Relaxed structures from a DFT study of randomly placed Ni vacancies in NiSi (Pnma); 6.2 per 100 lattice sites, or 12% of the Ni sites

They can include metastable forms, forms that only their symmetry keeps from distorting, and reference structures, such as a clean host or a free molecule. Many lattices were held, and may come from another functional. Learned potentials proposed many of the starting structures, and made any amorphous part.

A periodic cell (84 Ni and 96 Si atoms), relaxed in PBEsol with the lattice free:
180
Lattice="0.0206 6.2744 -11.2472 -10.4003 -6.2693 -5.6018 -10.4073 6.256 5.6307" pbc="T T T"
Ni -10.395 -0.715 -15.067
Si -12.085 0.709 -14.341
Si -8.769 2.296 -13.604
Si -14.052 2.37 -13.639
Ni -10.359 3.89 -12.973
Ni -5.176 3.946 -12.977
Ni -10.342 0.689 -12.923
Ni -15.522 4.016 -12.931
Ni -7.792 0.693 -12.258
Ni -12.946 3.933 -12.267
Ni -7.795 3.93 -12.261
Ni -12.984 0.787 -12.228
Si -6.187 2.331 -11.666
Si -11.306 5.547 -11.687
Si -6.18 5.515 -11.666
Si -16.579 5.678 -11.671
Si -11.391 -0.883 -11.64
Si -11.335 2.317 -11.639
Si -1.016 5.614 -11.644
Si -9.489 3.936 -10.774
Si -4.277 3.903 -10.775
Si -14.644 4.017 -10.759
Si -9.459 0.669 -10.737
Si -14.661 0.766 -10.736
Ni -7.862 -1.008 -10.236
Ni -7.882 2.34 -10.174
Ni -7.854 5.538 -10.174
Ni -13.003 5.602 -10.18
Ni -13.055 -0.883 -10.144
Ni -13.037 2.358 -10.145
Ni -18.176 5.477 -10.085
Ni -2.71 5.55 -10.146
Ni -10.473 -0.981 -9.474
Ni -10.46 2.328 -9.466
Ni -5.267 2.252 -9.486
Ni -5.252 5.545 -9.48
Ni -15.639 5.611 -9.482
Ni -10.444 5.562 -9.482
Ni -15.595 2.409 -9.449
Si -12.016 -2.595 -8.898
Si -6.969 0.673 -8.923
Si -6.854 3.912 -8.864
Si -1.67 3.906 -8.898
Si -12.047 3.98 -8.872
Si -17.335 7.236 -8.927
Si -6.791 7.18 -8.909
Si -12.035 7.261 -8.905
Si -12.056 0.722 -8.845
Si -17.084 3.964 -8.603
Si -8.796 -0.927 -7.988
Si -3.506 2.097 -7.979
Si -8.772 2.359 -7.972
Si -13.958 5.526 -7.996
Si -8.719 5.553 -8.03
Si -13.894 8.702 -8.044
Si -13.89 -0.885 -7.941
Si -13.912 2.405 -7.932
Si -19.102 5.272 -7.87
Si -3.575 5.432 -7.934
Si -8.724 8.709 -7.922
Ni -10.35 -2.599 -7.352
Ni -10.352 0.713 -7.359
Ni -15.51 0.837 -7.386
Ni -5.301 0.756 -7.378
Ni -5.138 3.792 -7.386
Ni -10.36 3.995 -7.376
Ni -15.606 7.049 -7.403
Ni -10.332 7.125 -7.377
Ni -10.313 10.376 -7.372
Ni -5.17 7.06 -7.334
Ni -12.951 -2.546 -6.654
Ni -7.792 -2.496 -6.667
Ni -12.898 0.736 -6.662
Ni -7.824 0.718 -6.683
Ni -2.574 3.732 -6.688
Ni -12.911 4.008 -6.692
Ni -7.792 3.963 -6.671
Ni -12.929 7.102 -6.688
Ni -7.701 10.325 -6.67
Ni -7.724 7.058 -6.648
Ni -12.989 10.311 -6.648
Si -16.671 5.222 -6.301
Si -16.556 2.515 -6.2
Si -11.306 -0.932 -6.063
Si -11.307 2.369 -6.077
Si -6.071 5.415 -6.053
Si -11.309 8.72 -6.059
Si -11.437 -4.153 -6.047
Si -6.213 -0.871 -6.01
Si -6.233 2.33 -6.015
Si -11.291 5.59 -5.96
Si -6.113 8.683 -6.033
Si -4.305 0.7 -5.319
Si -14.677 3.978 -5.318
Si -14.717 7.029 -5.294
Si -14.646 0.777 -5.222
Si -19.915 3.652 -5.183
Si -4.223 3.768 -5.168
Si -9.439 10.263 -5.191
Si -14.648 -2.572 -5.098
Si -9.438 -2.556 -5.122
Si -9.467 0.782 -5.134
Si -9.508 4.113 -5.133
Si -9.375 6.944 -5.065
Ni -13.028 -0.832 -4.588
Ni -18.144 2.381 -4.579
Ni -13.028 2.396 -4.603
Ni -13.072 5.569 -4.597
Ni -13.034 8.568 -4.587
Ni -13.025 -4.045 -4.473
Ni -7.915 -0.922 -4.536
Ni -2.652 2.076 -4.548
Ni -7.905 2.45 -4.54
Ni -7.731 5.4 -4.53
Ni -7.795 8.726 -4.534
Ni -15.58 -0.854 -3.904
Ni -10.453 -0.84 -3.86
Ni -5.245 2.24 -3.856
Ni -15.583 2.405 -3.898
Ni -10.426 2.465 -3.867
Ni -15.633 5.484 -3.88
Ni -10.382 8.595 -3.87
Ni -10.488 -4.086 -3.839
Ni -5.285 -0.788 -3.828
Ni -5.194 5.397 -3.842
Si -12.018 0.81 -3.297
Si -6.966 0.77 -3.272
Si -12.023 4.052 -3.315
Si -6.805 7.062 -3.279
Si -6.943 -2.489 -3.226
Si -12.065 -2.414 -3.216
Si -17.133 0.783 -3.236
Si -17.216 3.889 -3.167
Si -11.943 6.996 -3.238
Si -6.817 3.855 -3.068
Si -13.898 -0.774 -2.406
Si -3.44 2.044 -2.351
Si -19.066 2.111 -2.386
Si -13.86 2.44 -2.412
Si -8.739 5.405 -2.425
Si -13.951 5.676 -2.351
Si -8.808 -0.748 -2.326
Si -3.532 -0.561 -2.3
Si -8.765 2.6 -2.252
Si -8.65 8.731 -2.332
Ni -10.255 7.038 -1.758
Ni -10.4 10.099 -1.755
Ni -5.286 0.833 -1.722
Ni -15.459 0.873 -1.719
Ni -10.381 0.932 -1.73
Ni -5.048 3.757 -1.747
Ni -15.524 3.883 -1.703
Ni -10.443 4.026 -1.711
Ni -12.925 0.82 -1.096
Ni -12.961 4.091 -1.083
Ni -7.741 7.032 -1.083
Ni -7.831 0.891 -1.037
Si -6.111 5.421 -0.569
Si -6.255 2.446 -0.371
Si -11.417 5.651 -0.42
Si -11.386 8.457 -0.41
Si -16.666 2.279 -0.335
Si -11.505 2.475 -0.281
Si -19.638 0.792 0.428
Si -4.331 0.901 0.434
Si -9.471 4.133 0.4
Si -14.534 0.932 0.471
Si -9.505 0.899 0.464
Si -14.581 3.918 0.486
Si -9.384 7.041 0.549
Ni -7.729 5.438 1.017
Ni -7.918 2.498 1.107
Ni -13.063 5.585 1.119
Ni -15.639 2.385 1.77
Ni -10.409 2.536 1.771
Si -11.431 6.961 1.97
Si -6.758 3.897 2.392
Si -12.069 3.967 2.367
Si -8.65 5.63 3.163
Ni -10.291 6.978 3.906

A periodic cell (84 Ni and 96 Si atoms), relaxed in PBEsol with the lattice free:
180
Lattice="0.0095 -0.0085 -11.1625 -10.3327 -9.5739 0.0013 -10.3394 9.5809 0.0156" pbc="T T T"
Si -9.414 -8.615 -10.669
Si -14.597 -5.59 -10.724
Si -4.198 -2.521 -10.662
Si -9.388 -2.37 -10.741
Si -14.603 -2.259 -10.65
Si -14.649 0.717 -10.658
Si -4.206 0.763 -10.719
Si -9.317 3.861 -10.701
Si -14.549 4.106 -10.651
Si -9.437 -5.664 -10.626
Si -9.29 0.846 -10.637
Si -9.392 7.129 -10.646
Ni -7.748 -7.134 -10.106
Ni -12.992 -4.002 -10.098
Ni -7.818 -3.957 -10.07
Ni -18.15 -0.78 -10.102
Ni -7.753 -0.768 -10.109
Ni -2.57 -0.79 -10.121
Ni -12.956 -0.712 -10.082
Ni -12.969 2.265 -10.084
Ni -2.628 2.41 -10.108
Ni -7.771 5.457 -10.07
Ni -12.886 5.579 -10.106
Ni -15.543 -3.971 -9.423
Ni -10.347 -3.963 -9.397
Ni -5.155 -0.867 -9.416
Ni -10.361 -0.787 -9.387
Ni -10.389 2.351 -9.406
Ni -5.175 2.354 -9.406
Ni -15.539 2.453 -9.434
Ni -10.349 5.474 -9.385
Ni -10.326 8.84 -9.432
Si -17.071 0.779 -8.885
Si -1.522 0.868 -8.855
Si -11.878 -5.609 -8.837
Si -6.756 -5.505 -8.835
Si -17.129 -2.394 -8.849
Si -12.028 -2.365 -8.82
Si -6.761 -2.393 -8.77
Si -6.813 0.853 -8.837
Si -6.845 3.808 -8.763
Si -12.026 3.92 -8.815
Si -11.905 7.185 -8.819
Si -11.894 0.767 -8.627
Si -14.154 -0.783 -8.106
Si -13.937 5.595 -8.078
Si -8.785 -7.092 -8.005
Si -3.465 2.344 -7.955
Si -13.816 -3.998 -7.887
Si -18.966 -0.797 -7.913
Si -3.42 -0.79 -7.911
Si -13.88 2.404 -7.882
Si -8.681 2.401 -7.875
Si -8.626 -3.757 -7.833
Si -8.661 -0.945 -7.839
Si -8.673 5.419 -7.83
Ni -10.221 -8.785 -7.289
Ni -10.265 -5.37 -7.261
Ni -15.485 -2.498 -7.292
Ni -10.372 -2.393 -7.281
Ni -5.051 -2.407 -7.302
Ni -5.096 0.74 -7.334
Ni -15.517 0.888 -7.282
Ni -10.328 3.876 -7.307
Ni -5.092 3.94 -7.332
Ni -15.461 4.075 -7.294
Ni -10.241 7.159 -7.319
Ni -12.962 -2.224 -6.66
Ni -12.852 -5.653 -6.641
Ni -7.72 -5.467 -6.648
Ni -13.003 0.678 -6.631
Ni -7.681 0.728 -6.649
Ni -2.453 0.849 -6.594
Ni -18.031 0.853 -6.633
Ni -12.88 4.077 -6.644
Ni -12.848 7.072 -6.645
Ni -7.687 7.111 -6.64
Si -11.342 2.218 -6.116
Si -6.181 5.432 -6.056
Si -11.129 -7.096 -6.042
Si -6.235 -3.877 -5.979
Si -6.089 -0.869 -6.033
Si -16.437 -0.822 -6.042
Si -0.918 -0.837 -6.026
Si -11.29 -0.709 -6.05
Si -6.094 2.356 -5.982
Si -16.474 2.509 -5.974
Si -11.553 -3.899 -5.881
Si -11.278 5.532 -5.932
Si -9.2 -2.462 -5.257
Si -9.17 3.968 -5.311
Si -9.465 0.721 -5.239
Si -9.34 -5.385 -5.063
Si -14.58 -2.5 -5.053
Si -4.15 -2.438 -5.11
Si -19.658 0.807 -5.069
Si -14.631 0.869 -5.095
Si -4.185 0.943 -5.078
Si -4.236 3.833 -5.101
Si -14.504 4.074 -5.099
Si -9.399 7.154 -5.131
Ni -7.774 -0.847 -4.552
Ni -7.84 2.255 -4.567
Ni -12.855 -7.089 -4.52
Ni -7.824 -7.034 -4.509
Ni -18.096 -0.91 -4.48
Ni -2.585 -0.875 -4.52
Ni -13.031 -0.847 -4.506
Ni -12.953 2.431 -4.522
Ni -7.756 5.673 -4.467
Ni -15.596 -4.155 -3.881
Ni -5.214 -3.97 -3.879
Ni -10.404 -3.809 -3.86
Ni -10.423 -0.94 -3.857
Ni -10.378 2.43 -3.899
Ni -10.261 5.457 -3.869
Ni -10.368 -7.119 -3.839
Ni -15.589 -0.746 -3.849
Ni -5.151 -0.741 -3.849
Ni -15.573 2.481 -3.792
Ni -10.361 8.773 -3.808
Si -12.022 -5.365 -3.271
Si -6.823 -2.488 -3.299
Si -17.199 0.838 -3.255
Si -6.757 0.779 -3.26
Si -1.633 0.809 -3.251
Si -6.808 3.853 -3.344
Si -11.986 4.085 -3.301
Si -11.923 7.006 -3.324
Si -6.88 -5.392 -3.246
Si -12.145 -2.512 -3.245
Si -11.984 0.773 -3.236
Si -16.925 -2.419 -3.033
Si -3.6 2.415 -2.492
Si -13.786 5.587 -2.495
Si -8.697 -3.936 -2.39
Si -8.693 -0.819 -2.395
Si -8.691 2.334 -2.405
Si -8.694 -7.114 -2.325
Si -14.047 -3.928 -2.266
Si -19.013 -0.803 -2.301
Si -13.963 -0.831 -2.328
Si -3.495 -0.795 -2.308
Si -13.886 2.395 -2.287
Si -8.616 5.556 -2.316
Ni -5.102 -2.444 -1.76
Ni -10.281 -8.744 -1.74
Ni -10.323 -5.497 -1.749
Ni -10.353 -2.38 -1.738
Ni -15.517 0.772 -1.719
Ni -10.292 0.779 -1.742
Ni -5.121 0.861 -1.727
Ni -10.27 3.945 -1.747
Ni -5.183 3.906 -1.73
Ni -15.471 4.101 -1.74
Ni -10.272 7.12 -1.737
Ni -12.916 -5.592 -1.069
Ni -7.7 0.775 -1.069
Ni -2.533 0.877 -1.066
Ni -7.699 3.892 -1.074
Ni -7.736 -5.515 -1.004
Ni -18.041 -2.403 -0.99
Ni -12.937 -2.35 -1.013
Ni -7.685 -2.381 -1.04
Ni -12.912 0.748 -1.033
Ni -18.059 0.838 -1.023
Ni -12.885 4.016 -1.034
Ni -12.864 7.128 -1.037
Si -6.064 -0.812 -0.455
Si -0.931 -0.818 -0.497
Si -16.432 2.462 -0.487
Si -6.121 5.598 -0.475
Si -11.251 -7.12 -0.392
Si -11.309 -3.957 -0.4
Si -16.427 -0.874 -0.375
Si -11.249 -0.778 -0.404
Si -11.309 2.369 -0.445
Si -11.204 5.534 -0.415
Si -6.079 -3.963 -0.288
Si -6.218 2.356 -0.29

A periodic cell (84 Ni and 96 Si atoms), relaxed in PBEsol with the lattice free:
180
Lattice="5.229 0.0044 -11.2945 10.4581 6.2054 5.6442 5.2253 -12.4075 0.004" pbc="T T T"
Si 6.166 -2.137 -10.925
Ni 7.777 -6.973 -10.237
Ni 7.811 -3.695 -10.244
Ni 10.392 -10.273 -9.558
Ni 10.36 -7.007 -9.546
Ni 10.434 -3.771 -9.531
Ni 5.153 -0.712 -9.471
Si 8.796 0.601 -8.952
Si 8.775 -8.619 -8.948
Si 13.967 -8.568 -8.919
Si 8.782 -5.347 -8.936
Si 8.755 -2.078 -8.944
Si 12.071 -6.994 -8.062
Si 6.902 -3.811 -8.076
Si 12.056 -10.197 -8.042
Si 6.886 -6.988 -8.048
Si 12.16 -3.714 -7.99
Si 6.852 -0.676 -8.036
Si 12.263 -0.919 -7.891
Ni 10.453 -8.659 -7.424
Ni 15.692 -8.466 -7.439
Ni 15.667 -5.519 -7.432
Ni 10.49 -5.36 -7.448
Ni 10.459 -2.301 -7.395
Ni 5.293 -2.239 -7.375
Ni 10.546 0.768 -7.401
Ni 7.891 -8.566 -6.723
Ni 13.076 -8.576 -6.722
Ni 7.871 -5.392 -6.724
Ni 13.062 -5.397 -6.734
Ni 7.899 -2.284 -6.69
Ni 7.959 0.796 -6.704
Ni 13.155 0.852 -6.716
Si 14.709 -3.867 -6.173
Si 14.752 -0.759 -6.168
Si 14.725 2.657 -6.171
Si 9.486 -10.278 -6.137
Si 9.523 -6.981 -6.134
Si 4.335 -0.602 -6.117
Si 9.565 2.354 -6.065
Si 14.672 -6.988 -5.957
Si 9.507 -3.852 -5.982
Si 9.571 -0.753 -6.015
Si 16.681 -5.583 -5.351
Si 11.549 -2.386 -5.308
Si 6.217 0.787 -5.337
Si 11.465 4.043 -5.327
Si 11.35 -8.583 -5.22
Si 6.205 -8.538 -5.226
Si 6.152 -5.442 -5.231
Si 11.337 -5.252 -5.178
Si 16.642 -2.382 -5.227
Si 6.178 -2.276 -5.205
Si 11.47 0.82 -5.208
Si 16.615 0.876 -5.239
Ni 7.802 -10.142 -4.589
Ni 7.845 -6.969 -4.59
Ni 12.924 -6.965 -4.58
Ni 18.319 -6.961 -4.61
Ni 18.228 -4.034 -4.601
Ni 7.772 -3.861 -4.558
Ni 13.096 -3.928 -4.608
Ni 2.587 -0.782 -4.603
Ni 7.853 -0.76 -4.57
Ni 13.096 -0.761 -4.601
Ni 7.833 2.33 -4.585
Ni 13.057 2.433 -4.601
Ni 10.446 -10.189 -3.854
Ni 5.162 -7.007 -3.878
Ni 10.417 -6.931 -3.905
Ni 15.639 -3.989 -3.947
Ni 5.216 -3.865 -3.863
Ni 10.501 -0.834 -3.896
Ni 15.664 -0.757 -3.918
Ni 5.273 -0.672 -3.859
Ni 15.648 2.449 -3.894
Ni 10.473 2.454 -3.915
Si 14.034 -8.454 -3.29
Si 14.062 -5.522 -3.266
Si 8.904 -2.389 -3.275
Si 14.053 -2.356 -3.272
Si 14.037 0.836 -3.269
Si 8.829 -8.573 -3.246
Si 8.847 -5.36 -3.249
Si 3.649 -2.248 -3.239
Si 3.546 0.727 -3.203
Si 8.9 0.8 -3.215
Si 14.021 3.955 -3.2
Si 19.262 -5.491 -3.099
Si 17.097 -6.986 -2.572
Si 12.021 -3.894 -2.575
Si 6.9 -10.123 -2.359
Si 6.901 -6.994 -2.425
Si 17.333 -3.933 -2.43
Si 1.587 -0.876 -2.444
Si 12.169 -0.805 -2.381
Si 7.033 -0.599 -2.351
Si 12.169 2.41 -2.383
Si 12.085 -6.961 -2.345
Si 6.894 -3.835 -2.342
Si 6.968 2.14 -2.335
Ni 5.224 -8.56 -1.772
Ni 5.26 -5.443 -1.754
Ni 15.718 -2.417 -1.754
Ni 15.713 0.8 -1.761
Ni 10.531 -8.604 -1.739
Ni 10.484 -5.368 -1.712
Ni 15.666 -5.37 -1.716
Ni 10.524 -2.364 -1.729
Ni 5.329 -2.152 -1.73
Ni 5.277 0.721 -1.685
Ni 10.573 0.841 -1.729
Ni 10.419 3.807 -1.748
Ni 13.084 -8.616 -1.069
Ni 18.225 -5.541 -1.07
Ni 13.056 -5.31 -1.055
Ni 13.061 -2.457 -1.068
Ni 7.948 -2.237 -1.064
Ni 2.651 0.645 -1.059
Ni 13.104 4.051 -1.071
Ni 7.876 -8.533 -1.04
Ni 7.877 -5.461 -1.043
Ni 2.699 -2.201 -1.045
Ni 13.116 0.793 -1.045
Si 9.479 -10.13 -0.388
Si 4.224 -7.014 -0.443
Si 9.558 -7.004 -0.381
Si 14.639 -6.981 -0.446
Si 4.323 -3.779 -0.434
Si 14.701 -0.831 -0.44
Si 9.531 -0.694 -0.418
Si 14.719 2.396 -0.425
Si 9.515 -3.851 -0.324
Si 9.318 2.208 -0.319
Si 14.636 -3.867 -0.243
Si 4.264 -0.734 -0.2
Si 6.138 -11.818 0.346
Si 6.108 -8.629 0.414
Si 6.133 -5.415 0.441
Si 6.256 -2.244 0.419
Si 6.417 0.87 0.406
Si 11.363 3.91 0.355
Si 11.462 -8.619 0.494
Si 16.558 -5.489 0.474
Si 11.438 0.785 0.482
Si 11.456 -5.233 0.587
Si 11.499 -2.597 0.647
Ni 7.747 -7.016 1.038
Ni 7.766 -10.219 1.063
Ni 12.993 -6.985 1.078
Ni 7.795 -3.86 1.072
Ni 13.016 -0.857 1.079
Ni 7.885 -0.708 1.117
Ni 13.035 2.429 1.072
Ni 15.533 -7.096 1.786
Ni 10.443 -6.956 1.763
Ni 15.657 -3.867 1.795
Ni 10.448 -0.828 1.789
Ni 5.348 -0.718 1.815
Ni 5.179 2.251 1.773
Ni 10.446 2.428 1.766
Si 8.776 -5.437 2.345
Si 8.8 0.955 2.336
Si 13.967 -5.337 2.352
Si 13.938 -2.474 2.364
Si 13.993 0.796 2.397
Si 8.848 -2.372 2.473
Si 8.727 3.785 2.475
Si 12.05 -4.047 3.108
Si 12.134 -0.735 3.31
Si 6.888 2.449 3.283
Si 12.117 2.472 3.29
Si 12.169 -6.956 3.356
Ni 15.679 -5.552 3.833
Ni 10.583 -2.382 3.88
Ni 10.494 0.942 3.882
Ni 13.082 -2.454 4.555
Ni 13.125 0.879 4.612
Si 9.063 5.224 4.698
Si 14.664 -4.045 5.161
